Relaxed point defects in Al7Sb2Te8 (P1)

Each is one defect in a periodic cell, named by the atoms that it adds and removes. Nearby atoms may have rearranged, and its site needn't be the most stable one. Unless it was free, the lattice is the bulk crystal's, which may come from another functional.

One Al vacancy (Al41Sb12Te48, charge +1), relaxed in r2SCAN+rVV10:
101
Lattice="-9.75 0.001 6.9346 2.4378 -0.0218 13.6684 -0.0233 21.3453 -0.0295" pbc="T T T"
Te -3.582 2.047 2.59
Te -0.06 8.387 2.594
Te 0.13 12.719 2.57
Sb -0.013 17.009 2.578
Te -0.042 4.435 2.713
Te -3.522 6.485 2.65
Te -3.722 10.654 2.654
Sb 0.49 0.002 2.971
Te -3.826 14.47 3.043
Al -4.787 4.304 3.401
Al -1.168 10.565 3.406
Al -1.066 2.095 3.534
Al -1.204 14.806 3.504
Al -4.794 16.972 3.475
Al -1.128 19.272 3.495
Al -5.04 8.513 3.592
Sb -5.102 0.018 5.411
Te -4.715 13.229 5.457
Sb -4.931 4.353 6.046
Te -1.418 6.651 6.009
Te -1.331 10.588 6.077
Te -8.507 14.823 6.142
Te -0.934 14.966 6.132
Te -5.085 16.96 6.092
Te -1.469 19.261 6.138
Te -8.752 2.088 6.249
Te -1.451 2.105 6.185
Te -4.835 8.666 6.169
Te -8.389 10.686 6.169
Al 1.165 2.052 6.708
Al -2.474 12.903 6.738
Al -6.159 19.333 6.73
Al -6.133 2.083 6.76
Al 1.018 6.436 6.795
Al -6.222 6.577 6.824
Al -2.545 16.978 6.849
Al -2.422 4.447 6.918
Al -9.682 4.446 6.973
Te -6.155 14.769 9.304
Te 1.125 14.768 9.263
Te 1.259 19.307 9.319
Te 1.291 2.043 9.397
Te 1.39 6.462 9.447
Te -2.494 8.427 9.354
Te -6.13 10.706 9.401
Te -2.396 12.776 9.41
Te -6.085 19.34 9.415
Te -6.018 2.051 9.451
Te -5.935 6.47 9.502
Te 1.138 10.766 9.485
Sb -2.424 17.023 9.488
Te -2.48 4.449 9.591
Sb -1.924 0.009 9.855
Al 0.171 16.982 10.123
Al 0.08 4.296 10.203
Al -3.69 10.567 10.229
Al -7.141 16.979 10.163
Al -7.226 4.31 10.254
Al -0.108 8.543 10.261
Al -7.361 8.607 10.318
Al -3.8 14.876 10.281
Al -3.568 19.292 10.343
Al -3.499 2.095 10.399
Sb -0.259 21.32 12.214
Sb -7.589 21.331 12.257
Te -7.417 12.747 12.681
Te -7.458 16.905 12.813
Te -0.182 16.892 12.779
Sb -7.348 4.303 12.906
Sb -0.021 4.305 12.853
Te -3.818 6.596 12.858
Te 0.143 8.527 12.917
Te -3.76 10.499 12.914
Te -0.226 12.898 12.854
Te -7.213 8.5 13.001
Te -3.587 14.819 12.961
Te -3.911 19.226 12.994
Te -3.886 2.07 13.05
Al 2.231 12.61 13.535
Al -1.283 19.232 13.506
Al -1.268 2.051 13.573
Al 2.321 16.936 13.599
Al -8.574 19.238 13.568
Al -1.387 6.456 13.659
Al -1.213 10.676 13.67
Al -5.063 12.704 13.68
Al -4.985 16.939 13.703
Al -4.832 4.413 13.794
Al -8.513 10.678 13.758
Te -4.971 8.432 16.242
Te -1.201 19.17 16.207
Te -4.845 12.735 16.319
Sb -4.892 16.974 16.351
Te -4.915 4.429 16.46
Sb -4.357 -0.003 16.701
Al -6.27 14.833 17.161
Al -5.983 19.274 17.212
Al -5.932 2.078 17.266
Al -6.081 10.553 17.265
Te -6.258 6.635 19.768
Te -6.352 19.239 19.858

One Al vacancy (Al41Sb12Te48, charge -1), relaxed in r2SCAN+rVV10:
101
Lattice="-9.75 0.001 6.9346 2.4378 -0.0218 13.6684 -0.0233 21.3453 -0.0295" pbc="T T T"
Te -0.121 8.509 2.442
Te -3.485 2.131 2.56
Te -0.057 4.368 2.644
Te -3.551 6.5 2.586
Te -3.589 19.389 2.566
Te -3.727 10.781 2.65
Te 0.099 12.869 2.658
Sb 0.041 17.184 2.689
Al -1.162 10.64 3.404
Al -4.654 17.064 3.364
Al -1.351 14.995 3.452
Al -1.113 19.45 3.641
Sb 0.058 0.646 3.743
Sb -5.089 21.341 5.391
Sb -4.875 4.257 5.936
Te -1.406 6.416 5.864
Te -4.996 12.81 5.928
Te -5.026 16.902 5.997
Te -4.78 8.506 6.051
Te -1.311 10.528 6.063
Te -1.145 14.806 6.111
Te -1.289 1.681 6.189
Te -8.746 2.097 6.236
Te -8.641 10.578 6.151
Te -8.487 14.892 6.201
Te -8.735 19.285 6.239
Te -1.442 19.141 6.274
Al -2.311 4.154 6.649
Al -6.142 2.051 6.739
Al 0.984 6.364 6.73
Al -6.091 19.267 6.716
Al -6.259 6.392 6.8
Al -6.064 10.673 6.868
Al -2.628 12.712 6.864
Al -2.563 16.878 6.927
Al -9.677 4.473 7.018
Te -2.416 4.27 9.337
Te -2.542 8.491 9.295
Te 1.17 14.846 9.275
Te -6.169 14.857 9.34
Te -6.049 2.058 9.419
Te 1.338 6.487 9.38
Te 1.135 10.751 9.446
Te 1.271 19.33 9.41
Te -6.074 19.39 9.404
Te 1.357 2.063 9.468
Te -5.923 6.478 9.451
Te -6.184 10.745 9.525
Te -2.354 12.794 9.519
Sb -2.428 17.003 9.561
Sb -1.937 21.319 9.843
Al -7.333 4.335 10.164
Al 0.083 4.3 10.192
Al -0.164 8.542 10.219
Al 0.182 17.017 10.203
Al -7.109 17.062 10.246
Al -3.524 2.043 10.349
Al -7.473 8.51 10.258
Al -3.625 10.592 10.284
Al -3.827 14.879 10.339
Al -3.564 19.288 10.379
Sb -0.252 0.018 12.265
Sb -7.49 21.276 12.386
Te -3.81 6.492 12.694
Te -0.11 12.804 12.709
Sb -7.352 4.269 12.84
Sb -0.018 4.287 12.824
Te -7.418 12.781 12.788
Te -0.16 16.915 12.839
Te -7.251 8.453 12.918
Te 0.084 8.484 12.866
Te -3.751 10.539 12.944
Te -7.46 16.882 12.882
Te -3.896 2.048 12.981
Te -3.595 14.816 12.995
Te -3.886 19.215 13.034
Al -1.241 19.279 13.547
Al -1.313 2.067 13.641
Al -1.434 6.394 13.61
Al -8.462 2.008 13.748
Al -4.845 4.385 13.717
Al -8.492 10.651 13.727
Al -1.176 10.675 13.664
Al 2.248 12.754 13.68
Al 2.324 17.008 13.709
Al -8.546 19.212 13.682
Al -5.063 12.722 13.759
Al -4.981 16.944 13.765
Te -4.98 8.535 16.147
Te -1.254 14.849 16.133
Te -4.929 4.462 16.367
Te -4.778 12.821 16.41
Sb -4.824 17.056 16.403
Sb -4.3 0.032 16.698
Al -2.362 4.216 16.941
Al -2.595 8.538 17.068
Al -6.059 10.62 17.163
Al -6.235 14.934 17.2
Al -5.953 19.341 17.25
Al -5.862 2.122 17.284
Te -6.196 6.519 19.569

One Al vacancy (Al41Sb12Te48, charge -3), relaxed in r2SCAN+rVV10:
101
Lattice="-9.75 0.001 6.9346 2.4378 -0.0218 13.6684 -0.0233 21.3453 -0.0295" pbc="T T T"
Te -0.113 8.43 2.476
Te -3.54 19.377 2.536
Te -3.431 2.14 2.61
Te -3.531 6.472 2.645
Te 0.102 12.784 2.642
Sb 0.012 17.039 2.644
Te -0.043 4.221 2.711
Te -3.722 10.752 2.664
Sb 0.477 0.144 3.129
Al -4.641 17.088 3.336
Al -1.154 10.571 3.402
Al -1.357 14.898 3.409
Al -0.973 19.398 3.498
Sb -5.072 0.026 5.395
Te -4.999 12.805 5.932
Sb -4.863 4.297 6.035
Te -1.439 6.481 6.004
Te -5.027 16.95 5.976
Te -4.802 8.498 6.071
Te -1.311 10.538 6.07
Te -1.163 14.823 6.082
Te -1.502 1.96 6.163
Te -8.753 2.088 6.241
Te -8.638 10.562 6.15
Te -8.47 14.865 6.161
Te -1.447 19.216 6.152
Te -8.755 19.268 6.22
Al 1.032 2.004 6.659
Al -6.11 19.322 6.722
Al -6.143 2.069 6.761
Al -6.3 6.383 6.836
Al 0.974 6.353 6.759
Al -2.328 4.235 6.947
Al -6.062 10.671 6.876
Al -2.621 12.735 6.852
Al -2.539 16.963 6.859
Al -9.676 4.443 7.1
Te -2.54 8.521 9.315
Te 1.186 14.841 9.255
Te -6.152 14.892 9.326
Te -5.98 2.085 9.444
Te 1.317 2.086 9.381
Te 1.355 6.477 9.421
Te 1.275 19.34 9.353
Te -6.052 19.426 9.406
Te -5.927 6.48 9.486
Te -6.187 10.749 9.535
Te 1.137 10.743 9.463
Te -2.353 12.815 9.508
Sb -2.39 17.032 9.498
Te -2.467 4.458 9.615
Sb -1.872 0.038 9.861
Al -7.321 4.316 10.213
Al 0.083 4.282 10.243
Al -0.155 8.517 10.232
Al 0.206 17.034 10.153
Al -7.136 17.101 10.201
Al -7.465 8.501 10.282
Al -3.622 10.619 10.291
Al -3.806 14.931 10.302
Al -3.527 19.323 10.318
Al -3.476 2.11 10.394
Sb -0.253 0.037 12.293
Sb -7.536 21.321 12.316
Te -0.115 12.797 12.72
Te -7.427 12.792 12.788
Te -7.479 16.92 12.84
Te -0.147 16.915 12.786
Sb -7.379 4.252 12.88
Sb -0.002 4.267 12.879
Te -3.852 6.519 12.85
Te -7.259 8.464 12.941
Te 0.058 8.467 12.885
Te -3.752 10.552 12.947
Te -3.91 2.035 13.027
Te -3.608 14.84 12.966
Te -3.868 19.217 12.983
Al -1.24 19.277 13.533
Al -8.564 19.283 13.594
Al -1.332 2.057 13.706
Al -1.442 6.353 13.667
Al -8.492 10.658 13.738
Al -1.176 10.664 13.676
Al -5.061 12.741 13.736
Al 2.257 12.742 13.663
Al -5.002 16.979 13.724
Al 2.33 16.976 13.68
Al -4.882 4.355 13.785
Te -4.975 8.523 16.166
Te -1.292 14.821 16.15
Te -4.912 4.431 16.435
Te -4.77 12.806 16.385
Sb -4.815 17.058 16.364
Sb -4.335 0.035 16.692
Al -2.34 4.177 17.033
Al -2.587 8.504 17.085
Al -6.053 10.612 17.162
Al -6.214 14.932 17.164
Al -5.966 19.33 17.236
Al -5.932 2.102 17.284
Te -6.245 6.519 19.64

One Al vacancy (Al41Sb12Te48, charge -2, atomic moments summing to 0.4 μB), relaxed in r2SCAN+rVV10:
101
Lattice="-9.75 0.001 6.9346 2.4378 -0.0218 13.6684 -0.0233 21.3453 -0.0295" pbc="T T T"
Te -0.119 8.469 2.449
Te -3.464 2.131 2.577
Te -3.538 6.481 2.613
Te -3.549 19.383 2.557
Te -0.053 4.264 2.679
Te -3.726 10.76 2.651
Te 0.104 12.819 2.652
Sb 0.054 17.061 2.657
Sb 0.338 0.303 3.358
Al -1.162 10.6 3.401
Al -1.353 14.93 3.444
Al -4.64 17.076 3.358
Al -1.018 19.352 3.545
Sb -5.068 0.019 5.402
Te -1.432 6.457 5.943
Te -4.993 12.81 5.928
Sb -4.865 4.285 5.991
Te -5.02 16.931 5.993
Te -1.426 1.887 6.148
Te -4.798 8.502 6.053
Te -1.313 10.537 6.064
Te -8.638 10.568 6.147
Te -1.153 14.825 6.108
Te -8.748 2.092 6.23
Te -8.47 14.868 6.18
Te -1.435 19.194 6.196
Te -8.744 19.272 6.237
Al 1.101 2.026 6.721
Al -6.141 2.07 6.745
Al 0.972 6.358 6.735
Al -6.096 19.301 6.714
Al -6.29 6.387 6.81
Al -2.322 4.209 6.853
Al -6.062 10.674 6.867
Al -2.622 12.727 6.863
Al -2.545 16.94 6.9
Al -9.681 4.452 7.061
Te -2.547 8.512 9.298
Te 1.173 14.848 9.272
Te -6.144 14.854 9.338
Te -6.004 2.072 9.428
Te 1.325 2.075 9.41
Te 1.344 6.476 9.394
Te 1.135 10.742 9.45
Te 1.273 19.339 9.389
Te -6.07 19.394 9.405
Te -2.464 4.42 9.527
Te -5.936 6.477 9.461
Te -6.185 10.743 9.524
Te -2.342 12.806 9.516
Sb -2.413 17.04 9.539
Sb -1.893 0.017 9.857
Al -7.328 4.32 10.188
Al 0.074 4.292 10.217
Al -0.162 8.522 10.215
Al 0.192 17.032 10.188
Al -7.1 17.058 10.231
Al -7.473 8.504 10.266
Al -3.624 10.61 10.286
Al -3.801 14.908 10.324
Al -3.49 2.099 10.368
Al -3.553 19.332 10.369
Sb -0.259 0.034 12.276
Sb -7.502 21.308 12.384
Te -0.112 12.799 12.716
Te -3.842 6.517 12.793
Te -7.424 12.789 12.79
Te -0.151 16.917 12.822
Sb -7.367 4.26 12.859
Sb -0.011 4.277 12.85
Te -7.257 8.458 12.924
Te 0.065 8.471 12.866
Te -3.753 10.549 12.943
Te -7.464 16.9 12.867
Te -3.912 2.041 12.998
Te -3.599 14.833 12.986
Te -3.875 19.222 13.027
Al -1.234 19.284 13.545
Al -1.443 6.37 13.637
Al -8.552 19.249 13.648
Al -1.333 2.068 13.668
Al -8.492 10.652 13.728
Al -1.177 10.665 13.664
Al -5.062 12.734 13.746
Al 2.253 12.743 13.671
Al 2.336 16.98 13.687
Al -4.869 4.37 13.753
Al -4.988 16.965 13.755
Te -1.268 14.833 16.149
Te -4.98 8.528 16.152
Te -4.919 4.444 16.402
Te -4.78 12.816 16.397
Sb -4.814 17.059 16.394
Sb -4.322 0.035 16.693
Al -2.347 4.193 16.992
Al -2.593 8.514 17.069
Al -6.059 10.614 17.16
Al -6.227 14.934 17.183
Al -5.958 19.338 17.247
Al -5.908 2.113 17.274
Te -6.235 6.52 19.612

One Sb vacancy (Al42Sb11Te48, charge +1), relaxed in r2SCAN+rVV10:
101
Lattice="-9.75 0.001 6.9346 2.4378 -0.0218 13.6684 -0.0233 21.3453 -0.0295" pbc="T T T"
Te -0.105 8.531 2.476
Te -3.458 19.438 2.519
Te -3.436 1.995 2.646
Te -3.474 6.48 2.619
Sb 0.092 17.155 2.632
Te -3.728 10.765 2.68
Te 0.111 12.868 2.666
Te 0.02 4.17 2.769
Al -4.625 17.105 3.333
Al -4.687 4.273 3.428
Al -1.166 10.657 3.447
Al -1.344 14.986 3.446
Al -1.014 19.354 3.696
Al -0.964 1.914 3.844
Sb -5.086 21.323 5.389
Te -1.375 6.5 5.917
Te -4.977 12.82 5.931
Te -5.089 16.879 5.95
Sb -4.921 4.318 6.07
Te -4.811 8.489 6.098
Te -1.323 10.545 6.097
Te -1.147 14.857 6.104
Te -8.721 1.995 6.247
Te -8.631 10.576 6.17
Te -8.483 14.872 6.187
Te -1.645 19.208 6.257
Te -1.619 2.065 6.413
Al 1 19.425 6.501
Al 1.018 1.979 6.583
Al -6.108 19.251 6.689
Al -6.102 2.028 6.773
Al 1.009 6.35 6.786
Al -6.347 6.434 6.852
Al -6.06 10.7 6.889
Al -2.613 12.742 6.885
Al -2.649 16.864 6.917
Al -9.7 4.304 7.024
Al -2.457 4.488 7.043
Te 1.228 14.9 9.181
Te 1.308 19.447 9.205
Te 1.369 2.005 9.306
Te -2.532 8.502 9.333
Te -6.133 14.866 9.328
Te 1.386 6.443 9.43
Te -6.008 19.416 9.37
Te -5.951 2.023 9.475
Te -5.965 6.486 9.502
Te 1.15 10.734 9.489
Te -6.158 10.757 9.547
Te -2.309 12.817 9.537
Sb -2.391 17.025 9.533
Te -2.454 4.474 9.691
Sb -1.87 0.032 9.87
Al 0.24 17.089 10.057
Al 0.129 4.245 10.196
Al -0.148 8.522 10.244
Al -7.055 17.09 10.172
Al -7.158 4.265 10.276
Al -7.475 8.56 10.327
Al -3.598 10.621 10.309
Al -3.791 14.895 10.335
Al -3.505 19.312 10.352
Al -3.443 2.097 10.454
Sb -8.599 0.007 11.34
Sb -0.177 21.323 12.186
Te -0.124 12.801 12.726
Te -0.123 16.918 12.705
Te -7.435 12.773 12.79
Te -7.482 17.143 12.796
Sb -7.317 4.184 12.92
Sb -0.013 4.234 12.858
Te -3.862 6.49 12.857
Te 0.06 8.467 12.898
Te -7.236 8.448 12.976
Te -3.759 10.549 12.965
Te -3.651 14.863 12.991
Te -3.831 19.258 13.012
Te -3.854 1.984 13.101
Al -1.177 19.25 13.496
Al -1.218 1.977 13.608
Al -1.436 6.375 13.642
Al 2.329 16.996 13.646
Al -1.192 10.677 13.69
Al 2.236 12.746 13.688
Al -4.999 17.019 13.736
Al -4.798 4.326 13.844
Al -8.504 10.655 13.768
Al -5.081 12.735 13.764
Te -1.219 14.913 16.059
Te -4.975 8.486 16.226
Te -4.754 12.812 16.407
Sb -4.803 17.056 16.365
Te -4.83 4.391 16.495
Sb -4.27 0.003 16.686
Al -2.579 8.522 17.11
Al -6.036 10.614 17.185
Al -6.21 14.922 17.185
Al -5.945 19.324 17.173
Al -5.867 2.048 17.264
Te -6.341 6.481 19.774
Te -6.306 19.253 19.838

One Sb vacancy (Al42Sb11Te48, charge -1), relaxed in r2SCAN+rVV10:
101
Lattice="-9.75 0.001 6.9346 2.4378 -0.0218 13.6684 -0.0233 21.3453 -0.0295" pbc="T T T"
Al 0.012 4.124 0.248
Te -0.128 8.594 2.463
Te -3.54 2.111 2.608
Te 0.083 12.937 2.638
Sb -0.023 17.323 2.615
Te -3.51 6.507 2.656
Te -3.755 10.795 2.684
Te -0.006 3.49 2.863
Al -1.183 10.724 3.43
Al -1.369 15.096 3.391
Al -1.135 19.732 3.41
Al -0.044 0.821 4.01
Sb -5.066 21.332 5.325
Te -1.357 6.438 5.873
Te -5.022 12.819 5.92
Te -5.048 16.928 5.938
Sb -4.853 4.286 6.014
Te -4.86 8.471 6.123
Te -8.65 10.591 6.146
Te -1.34 10.592 6.079
Te -8.516 14.906 6.146
Te -1.173 14.892 6.052
Te -1.452 19.275 6.089
Te -8.674 1.928 6.226
Te -1.346 1.82 6.276
Te -8.799 6.343 6.266
Al -6.065 2.03 6.736
Al -6.119 19.289 6.656
Al -2.302 4.243 6.807
Al 1.005 6.413 6.806
Al -2.645 12.795 6.844
Al -2.564 17.011 6.806
Al -6.322 6.337 6.894
Al -6.083 10.693 6.89
Te 1.127 14.882 9.214
Te -2.549 8.526 9.321
Te -6.214 14.925 9.295
Te 1.263 19.4 9.297
Te -6.099 19.45 9.342
Te -5.916 2.022 9.421
Te 1.355 2.091 9.526
Te -2.401 4.4 9.488
Te 1.365 6.521 9.465
Te -6.19 10.751 9.547
Te 1.127 10.782 9.472
Te -2.378 12.863 9.498
Sb -2.441 17.094 9.45
Te -6.051 6.408 9.554
Sb -1.87 0.02 9.884
Al 0.167 17.087 10.098
Al -7.171 17.14 10.167
Al -7.271 4.155 10.316
Al 0.119 4.327 10.286
Al -7.5 8.54 10.321
Al -0.171 8.568 10.254
Al -3.622 10.645 10.285
Al -3.856 14.971 10.257
Al -3.585 19.359 10.317
Al -3.433 2.099 10.406
Sb -0.252 0.012 12.297
Sb -7.49 0.122 12.335
Te -0.139 12.804 12.712
Te -0.182 16.925 12.73
Te -3.788 6.503 12.784
Te -7.449 12.829 12.776
Te -7.518 17 12.801
Sb -0.043 4.23 12.926
Te 0.069 8.498 12.903
Te -3.769 10.576 12.944
Te -3.635 14.878 12.92
Te -3.938 2.044 13.025
Sb -7.334 4.3 12.971
Te -7.256 8.512 12.972
Te -3.924 19.245 12.964
Al -1.293 19.256 13.483
Al -8.563 19.376 13.543
Al 2.289 17.023 13.644
Al -1.371 2.016 13.683
Al -1.408 6.39 13.686
Al -8.517 10.711 13.749
Al -1.2 10.687 13.695
Al -5.081 12.774 13.718
Al 2.229 12.773 13.663
Al -5.042 16.987 13.693
Al -8.519 2.049 13.803
Al -4.819 4.397 13.815
Te -1.27 14.865 16.079
Te -1.21 19.361 16.147
Te -4.979 8.519 16.219
Sb -4.866 17.063 16.33
Te -4.799 12.851 16.372
Te -4.91 4.486 16.47
Sb -4.295 0.048 16.636
Al -2.335 4.235 17.02
Al -2.262 17.046 16.969
Al -2.587 8.534 17.127
Al -6.284 14.952 17.146
Al -6.056 10.646 17.16
Al -5.969 19.361 17.157
Al -5.851 2.112 17.275
Te -6.316 19.255 19.81

One Sb vacancy (Al42Sb11Te48, charge -3), relaxed in r2SCAN+rVV10:
101
Lattice="-9.75 0.001 6.9346 2.4378 -0.0218 13.6684 -0.0233 21.3453 -0.0295" pbc="T T T"
Al -0.146 17.028 0.09
Te -0.129 8.452 2.478
Te -3.485 19.342 2.547
Te -3.42 2.118 2.616
Te -3.56 6.479 2.628
Te 0.08 12.845 2.64
Te -0.042 4.398 2.708
Te -3.731 10.759 2.652
Sb -0.033 17.289 2.707
Al -4.628 17.113 3.276
Al -1.151 10.623 3.39
Al -1.327 15.051 3.373
Al -0.316 1.444 3.596
Al -0.436 20.046 3.629
Sb -5.085 21.339 5.377
Te -5.003 12.809 5.908
Te -5.012 16.919 5.93
Sb -4.898 4.283 6.019
Te -1.438 6.477 5.97
Te -4.819 8.502 6.068
Te -1.329 10.57 6.057
Te -1.166 14.873 6.064
Te -1.462 1.932 6.243
Te -8.651 10.585 6.153
Te -8.5 14.901 6.182
Te -8.731 19.257 6.211
Te -1.422 19.274 6.212
Te -8.761 2.07 6.284
Al 1.137 1.918 6.704
Al -6.091 19.253 6.692
Al -6.137 2.033 6.761
Al 0.975 6.343 6.752
Al -6.312 6.392 6.819
Al -2.621 12.789 6.831
Al -2.534 17.025 6.831
Al -2.374 4.266 6.899
Al -6.075 10.692 6.869
Al -9.701 4.435 7.045
Te -2.556 8.517 9.318
Te -6.174 14.846 9.333
Te 1.143 14.847 9.266
Te -6.042 2.047 9.449
Te 1.312 2.061 9.424
Te 1.326 6.46 9.411
Te 1.286 19.332 9.392
Te -6.073 19.367 9.368
Te -5.939 6.477 9.473
Te -6.195 10.744 9.529
Te 1.123 10.735 9.454
Te -2.367 12.829 9.493
Sb -2.421 17.041 9.486
Te -2.489 4.401 9.574
Sb -1.908 0.007 9.886
Al -7.284 4.306 10.235
Al 0.064 4.264 10.232
Al -0.17 8.521 10.226
Al -7.193 17.045 10.187
Al 0.174 17.043 10.186
Al -7.479 8.508 10.278
Al -3.626 10.636 10.279
Al -3.831 14.941 10.309
Al -3.572 19.304 10.345
Al -3.518 2.062 10.417
Sb -7.669 21.287 12.201
Sb -0.307 21.318 12.275
Te -0.115 12.782 12.691
Te -3.873 6.494 12.828
Te -7.436 12.785 12.784
Te -7.498 16.925 12.841
Te -0.174 16.92 12.809
Sb -7.385 4.218 12.896
Sb -0.037 4.258 12.871
Te -7.271 8.455 12.938
Te 0.04 8.461 12.878
Te -3.765 10.562 12.938
Te -3.612 14.848 12.974
Te -3.921 19.217 12.988
Te -3.919 2.015 13.055
Al -1.464 6.36 13.649
Al -8.558 19.302 13.634
Al -1.309 19.254 13.618
Al -1.317 2.016 13.682
Al -8.512 10.661 13.729
Al -1.191 10.673 13.666
Al -5.071 12.76 13.739
Al 2.244 12.776 13.673
Al -5.039 16.969 13.732
Al -4.884 4.339 13.797
Te -1.272 14.818 16.15
Te -4.993 8.526 16.173
Te -4.926 4.406 16.449
Te -4.805 12.827 16.392
Sb -4.824 17.036 16.367
Sb -4.314 0.013 16.703
Al -2.345 4.184 17.021
Al -2.603 8.527 17.08
Al -6.065 10.628 17.165
Al -6.265 14.953 17.186
Al -5.956 19.304 17.233
Al -5.927 2.057 17.308
Te -6.259 6.518 19.625

One Sb vacancy (Al42Sb11Te48, charge -2, atomic moments summing to 0.4 μB), loosely relaxed in r2SCAN+rVV10:
101
Lattice="-9.75 0.001 6.9346 2.4378 -0.0218 13.6684 -0.0233 21.3453 -0.0295" pbc="T T T"
Te -0.11 8.484 2.465
Te -3.483 2.128 2.601
Te -3.532 6.48 2.65
Te 0.079 12.84 2.626
Sb -0.011 17.168 2.622
Te -3.743 10.756 2.665
Te -0.036 4.06 2.789
Al -4.673 17.071 3.319
Al -1.172 10.623 3.4
Al -1.361 14.997 3.399
Al -1.004 19.663 3.382
Al 0.069 0.82 3.829
Sb -5.088 -0.003 5.394
Te -5.017 12.817 5.914
Sb -4.872 4.286 6.013
Te -1.406 6.489 5.951
Te -5.038 16.933 5.962
Te -4.819 8.501 6.092
Te -8.646 10.581 6.142
Te -1.333 10.573 6.064
Te -8.496 14.869 6.143
Te -1.177 14.859 6.07
Te -1.435 19.247 6.097
Te -1.353 1.868 6.185
Te -8.744 2.049 6.296
Al -6.138 19.287 6.694
Al -6.125 2.048 6.76
Al 1.191 2.049 6.825
Al -2.317 4.229 6.799
Al 0.992 6.404 6.774
Al -2.641 12.777 6.84
Al -2.548 17.015 6.827
Al -6.295 6.378 6.862
Al -6.077 10.692 6.876
Al -9.697 4.372 7.156
Te -2.552 8.528 9.324
Te -6.181 14.883 9.323
Te 1.13 14.856 9.25
Te 1.247 19.358 9.337
Te -5.993 2.073 9.443
Te 1.335 6.511 9.434
Te -6.127 19.422 9.383
Te 1.309 2.108 9.497
Te -2.44 4.403 9.483
Te -5.937 6.477 9.512
Te -6.193 10.758 9.536
Te 1.129 10.764 9.454
Te -2.365 12.834 9.497
Sb -2.449 17.076 9.472
Sb -1.903 0.017 9.87
Al 0.156 17.062 10.137
Al -0.171 8.553 10.238
Al -7.172 17.084 10.199
Al -7.293 4.296 10.265
Al 0.074 4.323 10.271
Al -7.47 8.518 10.292
Al -3.631 10.638 10.285
Al -3.828 14.95 10.284
Al -3.6 19.347 10.348
Al -3.479 2.095 10.395
Sb -0.274 0.02 12.287
Sb -7.465 0.085 12.407
Te -0.133 12.795 12.691
Te -3.816 6.533 12.822
Te -7.448 12.825 12.769
Te -0.18 16.911 12.771
Te -7.501 16.974 12.837
Sb -7.337 4.303 12.937
Sb -0.012 4.276 12.909
Te -7.259 8.512 12.95
Te 0.064 8.498 12.888
Te -3.77 10.572 12.944
Te -3.911 2.072 13.022
Te -3.622 14.86 12.954
Te -3.912 19.243 12.997
Al -1.28 19.264 13.522
Al -8.566 19.365 13.575
Al -1.34 2.058 13.688
Al -1.423 6.387 13.674
Al -8.516 10.703 13.728
Al -1.198 10.683 13.674
Al -5.082 12.773 13.719
Al 2.231 12.758 13.652
Al -5.03 16.989 13.72
Al 2.297 16.975 13.667
Al -4.84 4.398 13.821
Te -1.286 14.823 16.132
Te -4.986 8.51 16.198
Te -1.166 19.346 16.177
Te -4.8 12.818 16.369
Sb -4.85 17.053 16.361
Te -4.934 4.458 16.474
Sb -4.354 0.034 16.688
Al -2.347 4.19 17.019
Al -2.595 8.509 17.102
Al -6.063 10.621 17.153
Al -6.266 14.936 17.151
Al -5.999 19.333 17.209
Al -5.916 2.101 17.326
Te -6.267 6.471 19.734
Te -6.342 19.236 19.863

One Te vacancy (Al42Sb12Te47, charge +2), relaxed in r2SCAN+rVV10:
101
Lattice="-9.75 0.001 6.9346 2.4378 -0.0218 13.6684 -0.0233 21.3453 -0.0295" pbc="T T T"
Te -3.588 19.359 2.514
Te -3.546 2.042 2.608
Te -3.536 6.492 2.614
Te 0.129 12.841 2.618
Sb 0.047 17.042 2.621
Te -0.054 4.437 2.74
Te -3.713 10.758 2.662
Te -0.128 8.406 2.818
Al -4.661 17.04 3.335
Al -4.768 4.276 3.394
Al -1.152 10.711 3.443
Al -1.37 14.936 3.425
Al -1.091 19.302 3.479
Al -1.034 2.065 3.572
Sb -5.106 21.317 5.411
Te -5 12.886 5.823
Sb -4.903 4.235 6.037
Te -1.439 6.501 6.013
Te -4.802 8.52 6.028
Te -5.023 16.9 5.969
Te -1.341 10.62 6.129
Te -1.155 14.862 6.088
Te -1.436 19.247 6.129
Te -1.431 2.002 6.22
Te -8.618 10.579 6.159
Te -8.452 14.868 6.158
Te -8.758 19.252 6.199
Te -8.783 2.046 6.288
Al 1.193 1.962 6.711
Al -6.124 19.234 6.708
Al -6.167 1.991 6.79
Al -6.259 6.388 6.773
Al -6.031 10.762 6.772
Al -2.688 12.837 6.872
Al -2.551 16.987 6.855
Al -2.426 4.308 6.984
Al -9.697 4.402 7.017
Al 0.752 5.883 7.021
Al 0.993 11.29 7.098
Te 1.185 14.821 9.231
Te -2.545 8.497 9.301
Te -6.13 14.823 9.315
Te 1.281 19.336 9.314
Te 1.33 2.033 9.402
Te -6.136 10.812 9.446
Te -6.03 19.331 9.385
Te -6.005 2.075 9.481
Te -5.863 6.455 9.459
Te 1.389 6.46 9.483
Te -2.34 12.831 9.507
Sb -2.388 17.039 9.488
Te -2.461 4.407 9.631
Al -7.398 8.551 9.587
Te 1.151 10.744 9.606
Sb -9.198 0.016 9.912
Sb -1.908 0.014 9.851
Al 0.206 17.018 10.129
Al -7.254 4.301 10.248
Al -7.111 17.019 10.209
Al 0.097 4.231 10.266
Al -0.199 8.506 10.268
Al -3.564 10.625 10.291
Al -3.796 14.938 10.316
Al -3.533 19.292 10.351
Al -3.49 2.059 10.464
Sb -0.231 21.3 12.189
Sb -7.524 21.282 12.253
Te -7.319 12.743 12.615
Te -0.133 12.818 12.724
Te -3.891 6.538 12.826
Te -7.463 16.877 12.84
Te -0.147 16.879 12.761
Sb -7.274 4.235 12.907
Sb -0.036 4.275 12.9
Te 0.082 8.473 12.91
Te -3.765 10.531 12.936
Te -3.561 14.86 12.971
Te -3.881 19.231 12.997
Te -3.885 2.009 13.11
Al -1.243 19.22 13.502
Al -1.257 1.985 13.588
Al -1.47 6.405 13.633
Al 2.248 12.772 13.636
Al -8.554 19.216 13.574
Al -1.185 10.686 13.67
Al -4.994 12.762 13.742
Al -4.989 16.967 13.73
Al 2.324 16.959 13.653
Al -4.776 4.369 13.852
Te -5.013 8.513 16.127
Te -1.262 14.827 16.091
Te -4.768 12.818 16.377
Sb -4.822 17.038 16.363
Te -4.9 4.423 16.495
Sb -4.328 0.007 16.729
Al -2.622 8.533 17.046
Al -5.997 10.622 17.172
Al -6.232 14.929 17.17
Al -5.97 19.292 17.221
Al -5.907 2.063 17.315
Te -6.266 6.564 19.761
